Relaxed surfaces of IrBa4O7 (P-1)

Miller indices refer to the conventional cell with roughly a = 6.6 Å, b = 6.0 Å, c = 11.2 Å, alpha = 89.9°, beta = 101.3°, gamma = 90.0°. A slab's termination, or an adsorbate's site, needn't be the most stable one. Unless it was free, the lattice is the bulk crystal's, which may come from another functional.

A (001) slab (16 Ba, 4 Ir and 28 O atoms), relaxed in r2SCAN:
48
Lattice="8.9349 0 0 0.9269 8.8809 0 0 0 24.8824" pbc="T T F"
O 2.017 0.337 8.007
O 6.947 4.777 8.007
Ba 4.068 1.668 8.239
O 2.088 3.668 8.225
Ba 8.998 6.108 8.239
O 7.019 8.109 8.224
Ba 9.109 1.882 8.38
Ba 5.105 6.323 8.38
O 6.52 1.483 9.693
O 2.515 5.923 9.694
O 4.221 3.77 9.988
O 9.152 8.211 9.988
Ir 2.327 4.074 10.084
Ir 7.259 8.515 10.083
O 9.312 4.253 10.265
O 5.309 8.693 10.265
Ba 6.763 3.942 10.361
Ba 2.76 8.383 10.36
O 2.071 2.156 10.517
O 7.003 6.597 10.517
O 2.452 4.43 12.003
O 7.383 8.871 12.002
Ba 4.271 1.84 12.099
Ba 9.203 6.281 12.099
Ba 0.659 2.6 12.783
Ba 5.591 7.041 12.783
O 2.478 0.01 12.88
O 7.41 4.451 12.88
O 2.859 2.284 14.365
O 7.79 6.724 14.365
Ba 7.102 0.498 14.522
Ba 3.098 4.939 14.522
O 4.553 0.188 14.617
O 0.549 4.628 14.617
Ir 2.603 0.366 14.799
Ir 7.534 4.807 14.799
O 0.71 0.669 14.895
O 5.641 5.111 14.894
O 7.346 2.958 15.188
O 3.342 7.398 15.189
Ba 4.757 2.558 16.502
Ba 0.753 6.999 16.503
Ba 0.864 2.773 16.643
Ba 5.794 7.213 16.644
O 2.843 0.772 16.658
O 7.774 5.213 16.658
O 2.915 4.104 16.875
O 7.845 8.544 16.876

A (001) slab with H added as an adsorbate (16 Ba, 1 H, 4 Ir and 28 O atoms, net moment 0.8 μB), relaxed in r2SCAN with the first 28 atoms held:
49
Lattice="0.9269 8.8809 0 -8.9349 0 0 0 0 24.8824" pbc="T T F"
O -6.918 0.337 6.757
O -1.988 4.777 6.757
Ba -4.867 1.668 6.989
O -6.847 3.668 6.975
Ba 0.063 6.108 6.989
O -1.916 8.109 6.974
Ba 0.174 1.882 7.13
Ba -3.83 6.323 7.13
O -2.415 1.483 8.443
O -6.419 5.923 8.444
O -4.714 3.77 8.738
O 0.217 8.211 8.738
Ir -6.607 4.074 8.834
Ir -1.676 8.515 8.833
O 0.377 4.253 9.015
O -3.626 8.693 9.015
Ba -2.171 3.942 9.111
Ba -6.175 8.383 9.11
O -6.864 2.156 9.267
O -1.932 6.597 9.267
Ba -4.664 1.84 10.849
O -6.483 4.43 10.753
Ba 0.268 6.281 10.849
O -1.551 8.871 10.752
Ba -8.276 2.6 11.533
Ba -3.344 7.041 11.533
O -6.457 0.01 11.63
O -1.525 4.451 11.63
O -6.074 2.296 13.122
Ba -5.818 4.955 13.124
O -1.2 6.746 13.214
Ba -1.797 0.429 13.254
O -8.35 4.632 13.33
O -4.351 0.178 13.389
Ir -1.413 4.747 13.539
Ir -6.311 0.365 13.559
O -8.208 0.618 13.653
O -3.377 4.969 13.664
O -1.597 2.821 13.898
O -5.547 7.375 13.949
Ba -4.221 2.725 15.149
Ba -8.012 6.648 15.177
Ba -8.1 2.789 15.298
Ba -3.202 7.041 15.264
O -6.066 0.808 15.399
O -1.178 5.092 15.414
O -6.171 4.364 15.578
O -0.997 8.487 15.908
H -1.793 0.118 16.71

A (001) slab with H added as an adsorbate (16 Ba, 1 H, 4 Ir and 28 O atoms, net moment 1 μB), relaxed in r2SCAN with the first 28 atoms held:
49
Lattice="0.9269 8.8809 0 -8.9349 0 0 0 0 24.8824" pbc="T T F"
O -6.918 0.337 6.757
O -1.988 4.777 6.757
Ba -4.867 1.668 6.989
O -6.847 3.668 6.975
Ba 0.063 6.108 6.989
O -1.916 8.109 6.974
Ba 0.174 1.882 7.13
Ba -3.83 6.323 7.13
O -2.415 1.483 8.443
O -6.419 5.923 8.444
O -4.714 3.77 8.738
O 0.217 8.211 8.738
Ir -6.607 4.074 8.834
Ir -1.676 8.515 8.833
O 0.377 4.253 9.015
O -3.626 8.693 9.015
Ba -2.171 3.942 9.111
Ba -6.175 8.383 9.11
O -6.864 2.156 9.267
O -1.932 6.597 9.267
Ba -4.664 1.84 10.849
O -6.483 4.43 10.753
Ba 0.268 6.281 10.849
O -1.551 8.871 10.752
Ba -8.276 2.6 11.533
Ba -3.344 7.041 11.533
O -6.457 0.01 11.63
O -1.525 4.451 11.63
O -6.046 2.354 13.07
O -1.193 6.705 13.138
Ba -5.855 4.998 13.238
Ba -1.809 0.456 13.312
O -8.4 4.646 13.357
O -4.399 0.193 13.464
Ir -6.329 0.39 13.542
Ir -1.415 4.78 13.536
O -3.315 5.055 13.645
O -8.19 0.722 13.708
O -1.592 2.926 13.9
O -5.622 7.407 14.121
Ba -4.204 2.639 15.162
Ba -8.155 6.904 15.271
Ba -8.122 2.856 15.397
O -1.17 5.135 15.415
Ba -3.076 7.132 15.388
O -6.14 0.78 15.619
O -6.06 4.153 15.62
O -1.033 8.475 15.644
H -5.543 8.809 15.934

A (001) slab with H2O added as an adsorbate (16 Ba, 2 H, 4 Ir and 29 O atoms), relaxed in r2SCAN with the first 28 atoms held:
51
Lattice="0.9269 8.8809 0 -8.9349 0 0 0 0 24.8824" pbc="T T F"
O -6.918 0.337 6.757
O -1.988 4.777 6.757
Ba -4.867 1.668 6.989
O -6.847 3.668 6.975
Ba 0.063 6.108 6.989
O -1.916 8.109 6.974
Ba 0.174 1.882 7.13
Ba -3.83 6.323 7.13
O -2.415 1.483 8.443
O -6.419 5.923 8.444
O -4.714 3.77 8.738
O 0.217 8.211 8.738
Ir -6.607 4.074 8.834
Ir -1.676 8.515 8.833
O 0.377 4.253 9.015
O -3.626 8.693 9.015
Ba -2.171 3.942 9.111
Ba -6.175 8.383 9.11
O -6.864 2.156 9.267
O -1.932 6.597 9.267
Ba -4.664 1.84 10.849
O -6.483 4.43 10.753
Ba 0.268 6.281 10.849
O -1.551 8.871 10.752
Ba -8.276 2.6 11.533
Ba -3.344 7.041 11.533
O -6.457 0.01 11.63
O -1.525 4.451 11.63
Ba -5.723 4.724 13.211
O -8.305 4.932 13.194
O -6.301 2.163 13.281
O -1.452 6.649 13.295
O -4.378 0.269 13.411
Ba -1.847 0.403 13.529
Ir -1.295 4.683 13.527
Ir -6.337 0.206 13.573
O -0.998 2.815 13.589
O -8.235 0.192 13.725
O -3.197 4.569 13.842
O -5.29 7.174 13.783
Ba -7.826 6.563 15.311
O -0.979 4.912 15.405
Ba -3.135 6.826 15.381
O -6.161 0.484 15.464
Ba -4.434 2.442 15.494
Ba -8.17 2.56 15.489
O -6.282 4.316 15.658
O -0.981 8.145 15.974
H -1.803 3.049 16.149
O -1.969 2.097 16.247
H -1.849 0.128 16.412

A (001) slab with H2O added as an adsorbate (16 Ba, 2 H, 4 Ir and 29 O atoms), relaxed in r2SCAN with the first 28 atoms held:
51
Lattice="0.9269 8.8809 0 -8.9349 0 0 0 0 24.8824" pbc="T T F"
O -6.918 0.337 6.757
O -1.988 4.777 6.757
Ba -4.867 1.668 6.989
O -6.847 3.668 6.975
Ba 0.063 6.108 6.989
O -1.916 8.109 6.974
Ba 0.174 1.882 7.13
Ba -3.83 6.323 7.13
O -2.415 1.483 8.443
O -6.419 5.923 8.444
O -4.714 3.77 8.738
O 0.217 8.211 8.738
Ir -6.607 4.074 8.834
Ir -1.676 8.515 8.833
O 0.377 4.253 9.015
O -3.626 8.693 9.015
Ba -2.171 3.942 9.111
Ba -6.175 8.383 9.11
O -6.864 2.156 9.267
O -1.932 6.597 9.267
Ba -4.664 1.84 10.849
O -6.483 4.43 10.753
Ba 0.268 6.281 10.849
O -1.551 8.871 10.752
Ba -8.276 2.6 11.533
Ba -3.344 7.041 11.533
O -6.457 0.01 11.63
O -1.525 4.451 11.63
O -6.09 2.248 13.119
O -1.113 6.736 13.136
Ba -1.863 0.479 13.261
Ba -5.788 4.833 13.265
O -8.402 4.603 13.366
O -4.417 0.149 13.494
Ir -6.398 0.341 13.543
O -8.288 0.655 13.507
Ir -1.421 4.815 13.552
O -3.29 5.199 13.64
O -1.661 2.96 13.928
O -5.633 7.351 13.918
Ba -7.98 6.724 15.247
O -6.35 0.757 15.387
Ba -8.237 2.732 15.4
O -1.183 5.201 15.411
Ba -4.379 2.482 15.497
Ba -3.193 7.253 15.472
O -6.269 4.224 15.651
O -0.753 8.527 15.762
H -2.203 0.091 16.462
O -3.767 0.604 17.152
H -3.897 0.554 18.101

A (001) slab with H2O added as an adsorbate (16 Ba, 2 H, 4 Ir and 29 O atoms), relaxed in r2SCAN with the first 28 atoms held:
51
Lattice="0.9269 8.8809 0 -8.9349 0 0 0 0 24.8824" pbc="T T F"
O -6.918 0.337 6.757
O -1.988 4.777 6.757
Ba -4.867 1.668 6.989
O -6.847 3.668 6.975
Ba 0.063 6.108 6.989
O -1.916 8.109 6.974
Ba 0.174 1.882 7.13
Ba -3.83 6.323 7.13
O -2.415 1.483 8.443
O -6.419 5.923 8.444
O -4.714 3.77 8.738
O 0.217 8.211 8.738
Ir -6.607 4.074 8.834
Ir -1.676 8.515 8.833
O 0.377 4.253 9.015
O -3.626 8.693 9.015
Ba -2.171 3.942 9.111
Ba -6.175 8.383 9.11
O -6.864 2.156 9.267
O -1.932 6.597 9.267
Ba -4.664 1.84 10.849
O -6.483 4.43 10.753
Ba 0.268 6.281 10.849
O -1.551 8.871 10.752
Ba -8.276 2.6 11.533
Ba -3.344 7.041 11.533
O -6.457 0.01 11.63
O -1.525 4.451 11.63
O -6.089 2.265 13.107
O -1.127 6.73 13.093
Ba -1.886 0.523 13.285
Ba -5.824 4.908 13.309
O -8.391 4.611 13.357
O -4.45 0.18 13.492
Ir -6.397 0.365 13.529
O -8.281 0.679 13.543
Ir -1.406 4.824 13.543
O -3.287 5.168 13.633
O -1.647 2.985 13.955
O -5.652 7.413 13.956
Ba -8.128 7.013 15.245
O -6.365 0.85 15.432
Ba -4.261 2.478 15.39
Ba -8.186 2.82 15.408
O -1.134 5.224 15.404
Ba -3.05 7.173 15.494
O -6.06 4.077 15.643
O -1.007 8.544 15.597
H -5.739 0.372 16.551
O -5.061 0.113 17.347
H -5.519 0.253 18.178

A (001) slab (16 Ba, 4 Ir and 28 O atoms), relaxed in HSE06+D4 with the first 28 atoms held:
48
Lattice="0.9269 8.8809 0 -8.9349 0 0 0 0 24.8824" pbc="T T F"
O -6.918 0.337 6.757
O -1.988 4.777 6.757
Ba -4.867 1.668 6.989
O -6.847 3.668 6.975
Ba 0.063 6.108 6.989
O -1.916 8.109 6.974
Ba 0.174 1.882 7.13
Ba -3.83 6.323 7.13
O -2.415 1.483 8.443
O -6.419 5.923 8.444
O -4.714 3.77 8.738
O 0.217 8.211 8.738
Ir -6.607 4.074 8.834
Ir -1.676 8.515 8.833
O 0.377 4.253 9.015
O -3.626 8.693 9.015
Ba -2.171 3.942 9.111
Ba -6.175 8.383 9.11
O -6.864 2.156 9.267
O -1.932 6.597 9.267
Ba -4.664 1.84 10.849
O -6.483 4.43 10.753
Ba 0.268 6.281 10.849
O -1.551 8.871 10.752
Ba -8.276 2.6 11.533
Ba -3.344 7.041 11.533
O -6.457 0.01 11.63
O -1.525 4.451 11.63
O -6.06 2.266 13.079
O -1.128 6.707 13.079
Ba -1.856 0.497 13.258
Ba -5.859 4.938 13.258
O -4.411 0.159 13.364
O -8.415 4.6 13.364
Ir -6.357 0.361 13.52
Ir -1.426 4.802 13.519
O -8.234 0.712 13.585
O -3.303 5.153 13.584
O -1.646 2.974 13.909
O -5.65 7.414 13.911
Ba -4.234 2.533 15.214
Ba 0.696 6.974 15.214
O -6.139 0.773 15.358
Ba -8.089 2.768 15.352
O -1.208 5.214 15.358
Ba -3.159 7.208 15.352
O -6.045 4.076 15.577
O -1.115 8.516 15.577

A (001) slab with H added as an adsorbate (16 Ba, 1 H, 4 Ir and 28 O atoms, net moment 1 μB), relaxed in HSE06+D4 with the first 28 atoms held:
49
Lattice="0.9269 8.8809 0 -8.9349 0 0 0 0 24.8824" pbc="T T F"
O -6.918 0.337 6.757
O -1.988 4.777 6.757
Ba -4.867 1.668 6.989
O -6.847 3.668 6.975
Ba 0.063 6.108 6.989
O -1.916 8.109 6.974
Ba 0.174 1.882 7.13
Ba -3.83 6.323 7.13
O -2.415 1.483 8.443
O -6.419 5.923 8.444
O -4.714 3.77 8.738
O 0.217 8.211 8.738
Ir -6.607 4.074 8.834
Ir -1.676 8.515 8.833
O 0.377 4.253 9.015
O -3.626 8.693 9.015
Ba -2.171 3.942 9.111
Ba -6.175 8.383 9.11
O -6.864 2.156 9.267
O -1.932 6.597 9.267
Ba -4.664 1.84 10.849
O -6.483 4.43 10.753
Ba 0.268 6.281 10.849
O -1.551 8.871 10.752
Ba -8.276 2.6 11.533
Ba -3.344 7.041 11.533
O -6.457 0.01 11.63
O -1.525 4.451 11.63
O -6.048 2.287 13.071
Ba -5.844 4.971 13.109
Ba -1.805 0.427 13.245
O -1.201 6.739 13.184
O -8.369 4.607 13.319
O -4.375 0.161 13.377
Ir -6.323 0.374 13.531
Ir -1.436 4.738 13.51
O -8.196 0.677 13.585
O -3.404 4.983 13.619
O -1.645 2.809 13.868
O -5.581 7.41 13.934
Ba -4.242 2.753 15.089
Ba -8.067 6.583 15.154
Ba -3.198 7.022 15.21
O -6.097 0.841 15.34
Ba -8.125 2.79 15.256
O -1.22 5.081 15.372
O -6.204 4.351 15.529
O -0.99 8.442 15.868
H -1.809 0.103 16.65
